Relaxed crystal structures

Mn2Al3Si2 (I4/mmm), relaxed in r2SCAN:
{"group": "I4/mmm", "cell": {"a": 3.028, "c": 18.982}, "sites": [["Mn", "4e", 0, 0, 0.1566], ["Al", "2a", 0, 0, 0], ["Al", "4e", 0, 0, 0.4168], ["Si", "4e", 0, 0, 0.2852]]}

WMn2Al2Si4 (I4/mmm), relaxed in r2SCAN:
{"group": "I4/mmm", "cell": {"a": 3.096, "c": 23.521}, "sites": [["W", "2a", 0, 0, 0], ["Mn", "4e", 0, 0, 0.3405], ["Al", "4e", 0, 0, 0.2181], ["Si", "4e", 0, 0, 0.4435], ["Si", "4e", 0, 0, 0.1126]]}

TaMn4Al4Si6 (I4/mmm), relaxed in r2SCAN:
{"group": "I4/mmm", "cell": {"a": 3.061, "c": 39.908}, "sites": [["Ta", "2a", 0, 0, 0], ["Mn", "4e", 0, 0, 0.4021], ["Mn", "4e", 0, 0, 0.2057], ["Al", "4e", 0, 0, 0.1324], ["Al", "4e", 0, 0, 0.329], ["Si", "4e", 0, 0, 0.4631], ["Si", "4e", 0, 0, 0.07], ["Si", "4e", 0, 0, 0.2666]]}

WMn5Al6Si6 (P4mm), relaxed in r2SCAN:
{"group": "P4mm", "cell": {"a": 3.036, "c": 24.119}, "sites": [["W", "1a", 0, 0, -0.0023], ["Al", "1b", 0.5, 0.5, 0.0641], ["Al", "1a", 0, 0, 0.1294], ["Mn", "1b", 0.5, 0.5, 0.1867], ["Si", "1a", 0, 0, 0.2326], ["Si", "1b", 0.5, 0.5, 0.2879], ["Mn", "1a", 0, 0, 0.3339], ["Al", "1b", 0.5, 0.5, 0.3914], ["Al", "1a", 0, 0, 0.4564], ["Mn", "1b", 0.5, 0.5, 0.514], ["Si", "1a", 0, 0, 0.5599], ["Si", "1b", 0.5, 0.5, 0.6152], ["Mn", "1a", 0, 0, 0.6612], ["Al", "1b", 0.5, 0.5, 0.7187], ["Al", "1a", 0, 0, 0.7836], ["Mn", "1b", 0.5, 0.5, 0.8412], ["Si", "1a", 0, 0, 0.8869], ["Si", "1b", 0.5, 0.5, 0.9432]]}

NbMn6Al6Si8 (I4/mmm), relaxed in r2SCAN:
{"group": "I4/mmm", "cell": {"a": 3.041, "c": 55.934}, "sites": [["Nb", "2a", 0, 0, 0], ["Mn", "4e", 0, 0, 0.4296], ["Mn", "4e", 0, 0, 0.1478], ["Mn", "4e", 0, 0, 0.2888], ["Al", "4e", 0, 0, 0.0951], ["Al", "4e", 0, 0, 0.377], ["Al", "4e", 0, 0, 0.236], ["Si", "4e", 0, 0, 0.4732], ["Si", "4e", 0, 0, 0.0504], ["Si", "4e", 0, 0, 0.3324], ["Si", "4e", 0, 0, 0.1914]]}

NbMn6Al6Si8 (C2), relaxed in r2SCAN:
{"group": "C2", "cell": {"a": 4.559, "b": 7.884, "c": 15.001, "beta": 90.12}, "sites": [["Nb", "2a", 0, -0.0016, 0], ["Si", "2a", 0, 0.3333, 0], ["Si", "2a", 0, 0.6644, 0], ["Mn", "4c", 0.2421, 0.25, 0.1411], ["Al", "4c", 0.2432, 0.587, 0.1487], ["Si", "4c", 0.2601, 0.9196, 0.146], ["Mn", "4c", 0.4959, -0.004, 0.2866], ["Al", "4c", 0.4985, 0.3333, 0.2861], ["Si", "4c", 0.5036, 0.6754, 0.2873], ["Mn", "4c", 0.2534, 0.7493, 0.4283], ["Al", "4c", 0.245, 0.0795, 0.4295], ["Si", "4c", 0.2348, 0.4098, 0.4286]]}

NbMn6Al6Si8 (I4mm), relaxed in r2SCAN:
{"group": "I4mm", "cell": {"a": 3.039, "c": 56.29}, "sites": [["Mn", "2a", 0, 0, 0], ["Si", "2a", 0, 0, 0.5218], ["Si", "2a", 0, 0, 0.0444], ["Nb", "2a", 0, 0, 0.571], ["Al", "2a", 0, 0, 0.1028], ["Al", "2a", 0, 0, 0.6311], ["Mn", "2a", 0, 0, 0.1559], ["Si", "2a", 0, 0, 0.6754], ["Si", "2a", 0, 0, 0.1991], ["Mn", "2a", 0, 0, 0.7189], ["Al", "2a", 0, 0, 0.2434], ["Al", "2a", 0, 0, 0.7712], ["Mn", "2a", 0, 0, 0.2961], ["Si", "2a", 0, 0, 0.8156], ["Si", "2a", 0, 0, 0.3392], ["Mn", "2a", 0, 0, 0.8591], ["Al", "2a", 0, 0, 0.3835], ["Al", "2a", 0, 0, 0.9113], ["Mn", "2a", 0, 0, 0.4361], ["Si", "2a", 0, 0, 0.9557], ["Si", "2a", 0, 0, 0.4792]]}
